Relaxed structures: amorphous SiO2/HfO2 with an oxide layer of 75% Ta and 25% Po

Each slab has the added oxide between SiO2 below and HfO2 above. Learned potentials melted, quenched and relaxed it. DFT then relaxed only its middle, for up to 12 steps.

A slab (Hf24O115Po2Si24Ta6), relaxed in r2SCAN:
171
Lattice="10.5 0 0 0 10.5 0 0 0 30" pbc="T T F"
O 4.267 8.167 5.334
O 5.078 5.465 5.387
O 4.216 2.88 5.462
O 3.462 0.288 5.577
O 9.48 2.924 5.774
O 6.843 3.628 5.826
O 1.594 2.156 5.856
Si 5.203 6.975 6.013
O 1.657 8.867 5.973
Si 3.172 1.799 6.133
Si 5.261 3.991 6.087
O 6.788 7.422 6.115
Si 3.259 9.254 6.084
O 10.28 0.239 6.209
O 8.656 5.58 6.296
O 9.494 8.159 6.345
Si 0.085 1.847 6.405
Si 8.335 3.964 6.401
Si 0.212 9.227 6.696
Si 8.275 7.118 6.777
O 4.516 6.729 7.453
O 3.427 1.845 7.744
O 4.916 3.97 7.699
O 3.715 9.208 7.654
O 0.013 2.103 8.007
O 8.313 3.641 7.981
O 0.502 9.185 8.315
O 8.092 7.309 8.397
Si 3.869 7.798 8.452
Si 4.4 2.756 8.672
Si 9.313 2.744 8.875
O 2.362 7.375 8.88
O 5.733 1.923 9.068
Si 1.015 8.051 9.354
O 10.366 6.924 9.525
O 8.354 1.685 9.644
O 4.81 7.956 9.737
Si 8.823 7.335 9.822
O 10.111 3.742 9.949
O 3.451 3.044 9.977
Si 6.825 1.625 10.225
O 8.84 8.815 10.509
O 6.484 0.113 10.714
O 1.913 0.849 10.658
O 1.335 8.771 10.735
O 8.207 6.325 10.947
O 1.659 5.507 11.048
Si 2.604 2.239 11.116
Si 0.499 4.361 11.178
Si 4.908 7.324 11.226
O 5.048 5.722 11.33
O 6.644 2.626 11.464
Si 1.397 10.112 11.579
O 1.418 3.124 11.774
O 6.011 8.28 11.949
O 3.462 7.548 11.999
Si 9.233 9.136 12.073
Si 6.486 9.81 12.1
O 10.4 10.249 12.189
O 3.7 1.919 12.274
O 9.973 4.978 12.298
Si 8.929 6.215 12.432
Po 3.053 5.711 12.656
O 9.582 7.679 12.734
O 7.946 9.803 12.779
O 2.461 9.965 12.765
Po 6.411 3.982 13.026
O 5.53 0.097 13.188
Si 4.502 1.339 13.519
O 7.873 5.824 13.618
O 8.135 3.206 13.846
O 5.088 5.97 14.017
O 1.735 6.679 13.995
O 5.25 2.597 14.182
Si 2.75 9.698 14.316
O 3.958 8.685 14.622
O 3.657 0.602 14.711
O 6.701 8.36 15.13
O 1.451 9.563 15.194
Ta 6.339 6.446 15.308
Ta 8.556 4.224 15.44
O 6.446 4.347 15.399
O 2.299 4.371 15.519
O 10.331 4.642 15.492
Ta 5.427 9.67 15.495
Ta 1.282 6.054 15.709
O 6.226 0.82 15.866
O 1.513 1.853 16.082
O 8.063 5.954 16.268
O 10.404 7.052 16.507
Hf 5.94 2.68 16.588
Si 2.284 3.162 16.597
Hf 0.826 0.108 16.785
O 8.253 2.962 16.792
O 5.362 6.62 16.81
O 3.926 2.915 16.87
O 2.527 6.62 16.971
O 9.534 9.855 17.123
O 4.784 9.354 17.169
O 1.766 3.576 18.078
Hf 9.231 6.671 18.084
O 1.846 9.695 18.171
O 5.813 3.92 18.273
Hf 4.011 6.591 18.277
O 5.328 1.408 18.435
O 10.484 1.274 18.455
O 7.863 8.377 18.553
O 8.265 4.816 18.729
O 8.038 1.129 18.792
O 2.902 1.41 18.782
O 0.165 5.544 18.812
Hf 3.898 10.149 18.812
Hf 9.126 2.916 18.879
Ta 9.23 9.93 18.994
Ta 4.055 3.006 19.052
O 3.53 4.888 19.178
O 10.233 8.126 19.175
O 3.474 8.189 19.246
O 5.619 6.531 19.621
Hf 1.494 4.719 19.965
Hf 6.736 4.803 20.019
Hf 6.537 1.194 20.138
Hf 1.295 1.363 20.098
Hf 1.528 8.458 20.066
O 5.458 9.895 20.092
O 0.098 3.095 20.247
Hf 6.691 8.162 20.165
O 0.095 10.183 20.374
O 5.297 2.926 20.498
O 7.859 2.983 20.508
O 2.674 2.992 20.602
O 7.894 6.537 20.643
O 2.107 6.565 20.593
O 7.921 9.956 20.605
O 2.656 10.161 20.627
O 1.45 1.29 22.244
O 6.699 1.287 22.245
O 1.45 4.788 22.246
O 6.697 4.789 22.246
O 1.449 8.289 22.243
O 6.7 8.285 22.244
O 3.977 1.289 22.445
O 9.229 1.286 22.444
O 3.977 4.792 22.444
O 9.227 4.783 22.445
O 3.978 8.289 22.442
O 9.228 8.286 22.442
Hf 2.867 3.04 22.729
Hf 8.116 3.034 22.73
Hf 2.866 6.54 22.729
Hf 8.117 6.535 22.729
Hf 2.867 10.038 22.729
Hf 8.118 10.037 22.729
Hf 0.205 1.284 23.832
Hf 5.452 1.287 23.831
Hf 0.203 4.783 23.832
Hf 5.452 4.789 23.832
Hf 0.202 8.285 23.83
Hf 5.455 8.287 23.831
O 1.501 3.036 24.202
O 6.747 3.036 24.201
O 1.501 6.539 24.203
O 6.751 6.54 24.203
O 1.501 10.036 24.202
O 6.75 10.04 24.201
O 4.307 3.041 24.257
O 9.559 3.034 24.257
O 4.31 6.541 24.256
O 9.56 6.535 24.254
O 4.309 10.037 24.256
O 9.559 10.035 24.256

A slab (Hf24O115Po2Si24Ta6), relaxed in r2SCAN:
171
Lattice="10.5 0 0 0 10.5 0 0 0 30" pbc="T T F"
O 6.141 0.869 5.399
O 4.824 8.987 5.519
O 6.362 3.542 5.625
O 5.346 5.989 5.577
O 8.602 1.873 5.685
O 3.577 0.885 6.019
Si 7.016 2.098 6.025
Si 4.957 0.007 6.127
O 10.083 3.88 6.148
O 0.947 1.643 6.159
O 9.335 6.486 6.209
Si 5.143 7.518 6.186
O 1.465 5.712 6.253
Si 9.977 2.309 6.494
Si 5.979 4.816 6.555
Si 10.425 5.354 6.705
O 6.708 7.78 6.667
Si 2.174 0.802 6.839
O 1.809 9.721 6.811
O 3.753 7.246 7.05
Si 7.979 6.825 7.085
O 7.331 5.355 7.274
Si 2.366 6.455 7.404
O 6.782 2.084 7.638
O 5.356 10.391 7.724
O 5.014 4.557 7.835
O 1.222 7.476 7.949
O 9.706 1.882 8.041
Si 1.21 9.049 8.159
O 10.347 5.186 8.32
O 2.41 1.189 8.435
O 8.545 7.534 8.405
O 10.334 9.829 8.434
Si 6.513 0.741 8.495
O 2.702 5.34 8.531
O 7.905 10.429 8.514
Si 9.359 0.531 8.875
Si 4.13 4.897 9.152
O 2.147 9.358 9.444
Si 2.369 0.402 9.841
O 6.058 0.925 10.023
Si 10.46 5.194 9.953
O 4.624 6.223 9.961
Si 8.373 7.241 10.005
O 5.067 8.918 10.05
O 4.073 3.654 10.178
O 9.209 0.925 10.42
O 0.301 3.687 10.435
O 9.008 5.792 10.371
O 1.206 1.158 10.625
O 6.893 7.188 10.631
Si 5.312 7.457 10.724
O 9.128 8.5 10.685
O 3.648 0.519 10.784
O 0.995 6.132 10.848
Si 5.116 10.37 10.795
Si 0.925 2.546 11.402
Si 3.883 3.363 11.771
O 1.082 8.662 11.823
Si 9.119 1.132 12.011
O 2.329 2.997 12.056
Si 9.944 8.77 12.052
Si 0.999 7.041 12.213
O 7.745 1.926 12.271
O 4.742 7.639 12.263
O 5.596 10.093 12.319
O 4.927 2.291 12.384
O 10.32 2.123 12.505
O 4.094 4.756 12.59
O 9.367 10.14 12.691
O 9.972 7.318 12.862
O 2.075 6.513 13.28
Si 5.001 8.907 13.279
Po 6.46 2.318 13.793
O 6.988 5.186 14.098
O 3.729 9.562 14.083
Ta 3.285 5.316 14.188
O 6.148 8.429 14.326
O 7.291 0.52 14.412
O 1.897 4.284 14.905
O 1.729 1.353 15.094
O 4.615 3.877 15.079
O 4.407 6.513 15.086
Ta 6.417 6.354 15.294
Ta 3.236 0.351 15.446
O 4.862 1.366 15.361
Ta 7.611 9.444 15.46
O 7.845 7.533 15.774
O 9.422 9.688 15.904
O 9.916 3.641 16.159
O 6.848 2.728 16.375
Hf 1.423 3.025 16.38
Ta 4.742 3.005 16.699
O 6.535 5.418 16.914
O 2.913 9.775 16.934
O 6.732 10.029 16.923
O 10.143 1.407 17.108
O 3.187 1.856 17.058
Ta 8.6 2.674 17.071
O 3.173 4.275 17.096
Po 10.388 9.968 17.748
O 1.054 3.528 18.447
O 5.181 3.825 18.518
O 8.58 3.942 18.51
O 8.088 1.514 18.597
O 5.128 1.27 18.665
O 8.61 9.423 18.667
Hf 3.435 0.007 18.826
O 1.529 6.203 18.784
O 4.952 6.381 18.819
O 8.605 6.414 18.843
O 5.075 9.233 18.814
O 1.493 0.711 18.904
Hf 3.333 5.119 18.914
Hf 6.768 5.282 18.948
Hf 6.767 10.369 18.977
Hf 10.275 5.11 19.136
O 0.046 8.771 19.94
O 3.042 8.894 20.055
Hf 1.375 2.283 20.176
O 3.201 3.612 20.197
Hf 8.675 7.902 20.215
Hf 5.055 2.546 20.257
Hf 8.503 2.516 20.341
Hf 1.573 7.597 20.336
Hf 5.034 7.801 20.253
O 6.8 3.74 20.396
O 6.897 8.907 20.425
O 10.204 3.743 20.551
O 3.344 1.155 20.66
O 6.753 1.161 20.741
O 10.156 1.242 20.746
O 6.717 6.443 20.676
O 3.312 6.391 20.756
O 10.288 6.38 20.769
O 1.513 2.321 22.387
O 5.006 2.323 22.385
O 8.514 2.32 22.384
O 1.512 7.57 22.382
O 5.006 7.573 22.382
O 8.514 7.571 22.379
O 1.517 5.043 22.578
O 5.014 5.046 22.577
O 8.516 5.045 22.571
O 1.516 10.294 22.576
O 5.014 10.298 22.576
O 8.516 10.296 22.578
Hf 3.264 0.915 22.869
Hf 6.766 0.913 22.868
Hf 10.266 0.912 22.869
Hf 3.264 6.164 22.868
Hf 6.767 6.162 22.863
Hf 10.267 6.161 22.865
Hf 1.516 3.577 23.971
Hf 5.014 3.58 23.968
Hf 8.517 3.579 23.964
Hf 1.515 8.826 23.967
Hf 5.014 8.829 23.966
Hf 8.516 8.825 23.965
O 3.264 2.287 24.341
O 6.764 2.288 24.336
O 10.266 2.285 24.34
O 3.262 7.537 24.337
O 6.765 7.536 24.331
O 10.264 7.534 24.334
O 3.267 4.73 24.398
O 6.768 4.728 24.392
O 10.264 4.728 24.394
O 3.266 9.979 24.396
O 6.765 9.977 24.395
O 10.266 9.975 24.396

A slab (Hf24O115Po2Si24Ta6), relaxed in r2SCAN:
171
Lattice="10.5 0 0 0 10.5 0 0 0 30" pbc="T T F"
O 1.266 4.502 5.458
O 9.204 5.132 5.635
O 0.423 7.21 5.566
O 2.024 1.841 5.783
O 6.231 4.824 5.823
O 7.524 7.031 5.891
O 1.295 9.807 5.851
Si 0.225 5.643 6.022
O 9.134 9.117 6.006
O 6.347 9.361 5.973
O 3.734 3.728 6.167
Si 7.704 5.474 6.229
Si 2.143 3.384 6.287
Si 0.193 8.676 6.291
O 3.873 10.435 6.375
Si 2.305 0.413 6.517
Si 7.675 8.526 6.453
Si 4.957 4.532 6.851
Si 5.14 9.681 7.048
O 4.251 5.845 7.489
O 0.579 5.734 7.616
O 1.551 3.405 7.829
O 7.866 5.01 7.778
O 4.654 8.32 7.787
O 0.396 8.59 7.883
O 2.048 0.667 8.1
O 5.615 3.677 8.068
O 7.579 8.41 8.078
O 5.914 10.472 8.249
O 7.849 2.363 8.517
Si 7.139 3.821 8.597
Si 4.088 7.032 8.577
Si 1.022 4.642 8.741
O 2.556 7.418 8.927
Si 7.001 9.549 9.073
Si 1.189 8.236 9.231
O 8.217 10.483 9.449
Si 2.093 0.541 9.697
O 10.349 3.959 9.668
O 2.196 4.987 9.799
Si 8.076 1.503 9.889
O 4.894 6.662 9.914
O 7.207 4.4 10.095
O 0.273 7.228 10.088
O 1.386 9.624 10.061
O 3.586 0.489 10.296
O 1.488 1.907 10.395
O 6.428 8.962 10.449
O 9.504 1.662 10.551
Si 0.122 2.739 10.698
O 7.04 1.829 11.102
Si 7.689 5.101 11.444
O 9.163 5.723 11.472
Si 5.11 6.622 11.511
Si 10.348 6.821 11.566
O 4.213 2.655 11.694
Si 4.031 1.041 11.765
Po 2.748 4.157 11.794
O 6.68 6.304 11.828
Si 6.002 9.217 12
O 5.303 0.14 12.176
O 0.083 3.251 12.247
O 4.192 5.486 12.181
O 4.896 8.04 12.259
O 9.757 8.107 12.335
O 1.126 6.245 12.401
Si 7.257 2.399 12.631
O 7.585 3.992 12.592
O 2.913 0.741 12.897
O 7.27 9.164 13.011
O 8.599 1.774 13.276
O 6.028 2.191 13.628
Si 10.014 2.478 13.62
O 2.056 4.361 13.846
O 0.543 1.268 13.865
Po 8.513 7.82 13.892
Si 1.3 5.797 14.014
Ta 2.134 0.63 14.641
O 10.302 5.877 14.67
O 2.402 6.777 14.698
O 9.698 9.129 14.829
O 2.344 9.341 14.809
O 9.879 3.377 14.952
O 5.75 4.17 15.308
O 3.527 1.724 15.411
Ta 5.358 2.269 15.44
O 6.624 7.708 15.416
O 6.183 0.51 15.559
Ta 2.913 7.931 16.107
Hf 6.187 5.828 16.19
O 4.391 9.096 16.249
O 0.893 0.51 16.361
Ta 9.985 4.672 16.414
O 8.261 5.649 16.487
Ta 6.3 9.399 16.513
O 4.344 6.515 16.616
O 1.055 8.21 16.749
Ta 10.123 9.493 16.692
O 1.067 5.502 16.816
O 8.168 9.555 16.768
O 5.512 2.406 17.314
O 10.219 3.191 17.714
O 6.345 7.858 18.126
O 2.887 7.871 18.209
O 9.633 8.04 18.191
O 5.851 10.373 18.196
O 9.955 0.112 18.326
O 2.741 2.623 18.317
O 6.242 5.333 18.253
O 2.736 0.129 18.385
Hf 1.047 1.446 18.485
O 9.722 5.522 18.494
Hf 4.389 1.377 18.632
O 2.827 5.458 18.647
Hf 1.072 6.619 18.608
Hf 8.047 6.715 18.696
Hf 4.51 6.654 18.762
O 7.99 2.974 19.707
Hf 9.723 3.939 19.816
Hf 2.729 3.952 19.895
Hf 6.347 4.014 19.919
Hf 2.743 9.283 19.881
Hf 6.327 9.356 19.907
Hf 9.681 9.388 19.922
O 0.902 2.819 20.034
O 4.652 2.883 19.967
O 1.011 8.16 19.974
O 7.995 8.092 20.128
O 4.555 8.175 20.086
O 1.018 0.192 20.314
O 0.988 5.37 20.316
O 7.944 5.458 20.323
O 7.987 0.062 20.369
O 4.53 0.197 20.362
O 4.637 5.398 20.375
O 2.77 4.249 21.995
O 6.273 4.24 21.998
O 9.769 4.244 21.995
O 2.765 9.495 21.994
O 6.271 9.491 22
O 9.761 9.494 21.998
O 2.77 1.519 22.196
O 6.27 1.516 22.203
O 9.768 1.519 22.199
O 2.768 6.771 22.18
O 6.267 6.765 22.188
O 9.765 6.769 22.185
Hf 1.017 0.405 22.484
Hf 4.518 0.405 22.49
Hf 8.019 0.402 22.491
Hf 8.017 5.65 22.478
Hf 1.016 5.654 22.473
Hf 4.516 5.652 22.478
Hf 2.77 2.991 23.581
Hf 6.271 2.987 23.585
Hf 9.771 2.99 23.583
Hf 2.766 8.235 23.574
Hf 6.268 8.232 23.578
Hf 9.766 8.233 23.577
O 1.019 4.279 23.946
O 1.013 9.524 23.949
O 1.021 1.839 24.012
O 4.519 1.839 24.017
O 8.021 1.837 24.019
O 4.517 4.278 23.95
O 8.022 4.277 23.953
O 1.018 7.083 24
O 4.514 7.083 24.004
O 8.017 7.081 24.005
O 4.512 9.523 23.953
O 8.015 9.521 23.958

A slab (Hf24O115Po2Si24Ta6), relaxed in r2SCAN:
171
Lattice="10.5 0 0 0 10.5 0 0 0 30" pbc="T T F"
O 4.432 2.27 5.295
O 1.666 3.479 5.412
O 6.175 0.134 5.581
O 9.395 3.806 5.64
O 7.003 2.709 5.713
Si 5.783 1.675 6.022
Si 3.135 2.977 6.028
O 8.606 9.774 5.964
O 6.801 7.912 6.237
O 7.207 5.324 6.255
O 0.163 8.031 6.287
Si 0.353 3.848 6.364
Si 7.929 3.869 6.366
Si 7.053 9.508 6.407
O 0.58 0.2 6.521
O 3.737 4.37 6.593
O 2.503 6.864 6.74
Si 10.016 9.482 6.704
O 2.725 1.775 7.034
O 0.433 5.36 6.98
Si 6.63 6.561 7.142
Si 0.928 6.899 7.193
Si 3.577 5.791 7.339
O 5.041 6.431 7.431
Si 1.262 1.297 7.524
O 0.365 2.667 7.51
O 5.627 1.62 7.657
O 8.175 3.65 7.953
O 6.676 9.743 7.98
O 9.646 9.429 8.272
O 7.392 6.573 8.587
Si 6.426 0.661 8.715
O 0.65 7.372 8.749
O 2.892 5.455 8.771
O 1.536 0.612 8.952
O 7.923 1.244 8.977
Si 8.203 3.966 9.539
Si 10.233 8.473 9.484
O 9.04 5.315 9.935
O 6.654 4.166 10.049
Si 8.088 6.617 10.006
O 5.58 0.415 10.062
O 8.894 7.963 10.249
Si 3.037 5.942 10.315
Si 1.303 0.944 10.532
Si 8.68 1.32 10.451
O 8.898 2.911 10.539
O 2.84 7.551 10.514
O 10.17 0.726 10.69
O 4.566 5.647 10.708
O 0.624 8.794 10.785
O 1.72 2.428 11.01
O 2.062 5.04 11.239
Si 6.012 5.175 11.156
O 6.998 6.475 11.198
O 2.373 10.402 11.215
Si 2.153 8.775 11.335
Si 6.004 0.582 11.621
O 7.659 0.669 11.559
O 5.545 2.017 12.134
Si 2.029 3.634 12.078
O 5.192 9.979 12.495
O 5.938 4.542 12.635
O 3.519 3.472 12.738
O 2.804 8.571 12.849
Si 5.083 3.228 13.051
O 1.054 3.628 13.332
O 0.319 7.848 13.338
Po 8.898 7.418 13.412
O 8.206 9.421 13.434
Si 4.147 9.357 13.581
O 9.442 5.256 13.717
O 0.165 0.033 13.849
O 9.218 2.381 14.162
Ta 8.845 0.433 14.346
O 4.963 8.258 14.424
O 5.247 3.006 14.638
Hf 1.344 9.156 14.587
O 3.217 10.236 14.569
Ta 10.158 3.911 14.704
O 7.048 1.134 14.768
O 8.817 7.537 15.373
Po 3.299 3.91 15.801
O 1.238 4.397 15.861
O 1.107 7.487 15.967
Si 4.911 7.937 16.043
O 9.046 10.387 16.106
O 2.732 2.047 16.2
Ta 6.123 1.988 16.157
O 4.253 6.453 16.235
O 1.146 10.157 16.264
O 9.395 4.768 16.368
O 5.119 0.571 16.642
O 6.338 8.323 16.659
O 3.668 8.776 16.731
O 10.45 2.351 16.84
Hf 9.786 6.603 16.836
Hf 3.049 0.272 17
O 4.857 3.288 17.175
Hf 2.477 6.836 17.291
O 7.414 2.588 17.405
Ta 10.224 0.545 17.522
O 2.868 4.612 17.716
Hf 0.618 3.878 18
O 0.746 5.928 18.089
O 1.392 0.434 18.487
O 8.665 6.939 18.49
Hf 7.124 8.359 18.517
O 2.209 8.091 18.694
O 3.751 1.03 18.776
O 9.175 9.664 18.787
O 5.692 7.145 18.895
O 9.254 1.641 18.97
Ta 3.918 3.165 18.991
O 1.964 2.932 19.262
O 9.532 4.221 19.34
O 5.793 2.363 19.416
Ta 7.727 2.947 19.357
O 6.479 9.889 19.591
O 4.357 4.602 19.994
O 7.238 4.651 20.13
Hf 5.16 0.539 20.407
Hf 2.057 0.99 20.387
Hf 9.098 6.035 20.35
Hf 5.552 6.096 20.514
Hf 9.452 0.382 20.576
Hf 2.082 8.271 20.582
O 3.479 9.904 20.679
O 0.71 9.82 20.752
O 7.7 1.831 20.922
O 0.287 7.089 20.909
O 7.449 7.133 20.939
O 0.292 1.818 21.017
O 3.771 2.085 20.975
O 3.853 7.205 21.024
O 2.108 0.67 22.623
O 5.609 0.674 22.623
O 9.115 0.67 22.623
O 2.107 5.92 22.624
O 5.605 5.923 22.622
O 9.115 5.921 22.623
O 2.107 3.198 22.819
O 5.604 3.201 22.816
O 9.105 3.199 22.821
O 2.104 8.448 22.823
O 5.603 8.45 22.819
O 9.101 8.447 22.822
Hf 0.356 2.085 23.107
Hf 3.855 2.087 23.106
Hf 7.354 2.089 23.108
Hf 0.353 7.335 23.109
Hf 3.853 7.338 23.108
Hf 7.352 7.337 23.109
Hf 2.107 4.672 24.208
Hf 5.604 4.673 24.206
Hf 9.108 4.672 24.208
Hf 2.105 9.923 24.209
Hf 5.604 9.923 24.208
Hf 9.105 9.922 24.208
O 0.356 0.716 24.581
O 3.854 0.718 24.579
O 7.356 0.717 24.578
O 0.356 3.526 24.63
O 3.857 3.526 24.633
O 7.353 3.527 24.632
O 0.357 5.966 24.583
O 3.854 5.968 24.581
O 7.356 5.966 24.578
O 0.352 8.775 24.633
O 3.855 8.777 24.634
O 7.35 8.776 24.636

A slab (Hf24O115Po2Si24Ta6), relaxed in r2SCAN:
171
Lattice="10.5 0 0 0 10.5 0 0 0 30" pbc="T T F"
O 7.487 4.775 5.318
O 4.785 4.361 5.428
O 6.222 2.207 5.59
O 2.153 3.563 5.787
O 9.976 4.324 5.752
O 9.567 6.902 5.783
Si 6.265 3.812 5.877
O 1.538 8.068 6.003
O 0.274 1.742 6.077
Si 8.825 5.439 6.081
O 8.296 1.01 6.244
O 9.984 9.557 6.172
O 6.051 10.086 6.15
Si 0.625 3.317 6.322
Si 3.409 4.463 6.31
O 2.889 5.972 6.332
O 4.306 8.141 6.407
Si 10.488 8.053 6.521
Si 6.728 1.001 6.574
Si 9.77 0.587 6.665
Si 2.859 7.511 6.772
Si 5.507 8.925 7.154
O 6.395 3.799 7.497
O 8.242 5.737 7.568
O 6.797 7.999 7.592
O 3.838 4.085 7.844
O 0.604 3.731 7.876
O 6.477 1.127 8.202
O 0.049 7.833 8.173
O 9.853 0.628 8.272
Si 7.15 6.618 8.385
O 2.609 7.785 8.356
Si 5.287 4.387 8.506
O 4.895 9.647 8.472
O 5.663 5.964 8.573
Si 1.298 8.345 9.075
O 1.495 9.947 9.094
Si 5.518 0.378 9.264
Si 0.496 0.677 9.466
Si 0.707 3.622 9.46
O 1.333 2.109 9.588
O 4.33 1.306 9.814
O 7.74 6.877 9.852
O 9.714 3.538 10.023
O 5.139 3.755 10.009
O 1.245 4.97 10.23
O 1.093 7.662 10.499
O 7.817 2.008 10.589
O 6.375 10.393 10.607
Si 4.449 2.546 10.894
O 0.055 0.433 10.998
Si 8.65 3.26 11.152
Si 0.707 6.24 11.156
O 7.68 4.531 11.265
Si 8.002 6.119 11.254
Si 6.918 1.117 11.549
O 9.61 6.216 11.482
O 3.119 2.72 11.729
O 5.593 1.963 11.984
O 6.893 6.7 12.278
Po 1.516 1.141 12.508
O 9.277 2.811 12.593
O 1.491 6.304 12.556
O 2.774 9.952 12.588
O 7.699 0.709 12.917
Po 4.74 9.886 13.15
Si 9.01 1.501 13.572
O 10.328 0.597 13.657
O 5.103 7.973 13.696
Si 6.248 6.777 13.775
Si 1.163 6.583 14.113
O 5.345 5.528 14.37
O 10.169 6.078 14.413
O 2.24 1.338 14.603
O 7.566 6.955 14.665
O 2.327 5.639 14.796
O 1.319 8.047 14.762
O 4.709 0.084 14.973
O 8.683 2.056 15.057
Ta 3.888 5.103 15.575
Ta 8.929 6.307 15.89
O 3.369 3.399 16.055
O 8.798 4.455 16.127
O 9.309 8.695 16.128
O 0.492 2.988 16.157
Si 9.378 2.951 16.226
Ta 2.081 1.893 16.308
O 5.984 8.541 16.456
Hf 0.959 8.699 16.613
O 3.056 8.869 16.631
Ta 4.649 9.756 16.779
O 6.495 3.131 16.897
O 0.839 0.341 16.966
O 10.485 6.679 17.039
O 3.874 6.073 17.094
O 6.718 0.266 17.229
O 3.574 1.016 17.249
O 7.586 6.731 17.245
Hf 7.839 8.925 17.319
O 9.035 2.254 17.688
Ta 7.006 1.947 18.051
O 2.002 2.421 18.629
O 1.326 8.107 18.578
O 8.915 10.307 18.739
O 4.697 9.994 18.779
Hf 0.072 0.977 18.93
O 8.732 7.85 18.938
O 5.438 4.982 19.033
O 1.849 5.366 19.033
O 5.44 7.529 18.977
O 5.254 2.058 19.072
O 8.909 5.22 19.064
Hf 0.075 6.503 19.144
Hf 3.797 6.26 19.151
O 1.865 0.037 19.279
Ta 3.514 1.122 19.309
Hf 7.113 6.364 19.278
O 7.394 2.707 19.906
O 10.476 2.61 20.172
Hf 1.808 3.795 20.331
Hf 5.394 3.62 20.466
Hf 8.908 3.87 20.516
O 3.427 7.805 20.466
Hf 1.733 8.935 20.479
Hf 5.35 8.961 20.478
Hf 8.736 9.135 20.513
O 3.482 2.546 20.675
O 0.057 7.788 20.745
O 7.101 7.746 20.793
O 3.651 5.018 20.855
O 0.158 5.063 20.936
O 6.997 10.267 20.887
O 10.467 10.396 20.858
O 7.082 5 20.972
O 3.695 10.403 20.959
O 1.828 3.92 22.586
O 5.33 3.917 22.584
O 8.825 3.919 22.583
O 1.832 9.17 22.59
O 5.326 9.168 22.584
O 8.827 9.168 22.586
O 1.828 1.198 22.782
O 5.326 1.196 22.783
O 8.827 1.195 22.78
O 1.828 6.448 22.78
O 5.328 6.445 22.778
O 8.828 6.447 22.78
Hf 0.077 0.085 23.071
Hf 3.576 0.083 23.072
Hf 7.075 0.083 23.068
Hf 0.077 5.335 23.068
Hf 3.578 5.333 23.066
Hf 7.077 5.333 23.067
Hf 1.827 2.671 24.17
Hf 5.327 2.671 24.171
Hf 8.826 2.671 24.168
Hf 1.829 7.919 24.172
Hf 5.328 7.92 24.168
Hf 8.828 7.92 24.171
O 0.074 3.967 24.541
O 3.578 3.966 24.542
O 7.077 3.967 24.544
O 0.076 9.216 24.546
O 3.581 9.215 24.548
O 7.075 9.216 24.543
O 0.077 1.526 24.595
O 3.575 1.524 24.597
O 7.077 1.525 24.593
O 0.079 6.774 24.595
O 3.579 6.772 24.593
O 7.078 6.774 24.592
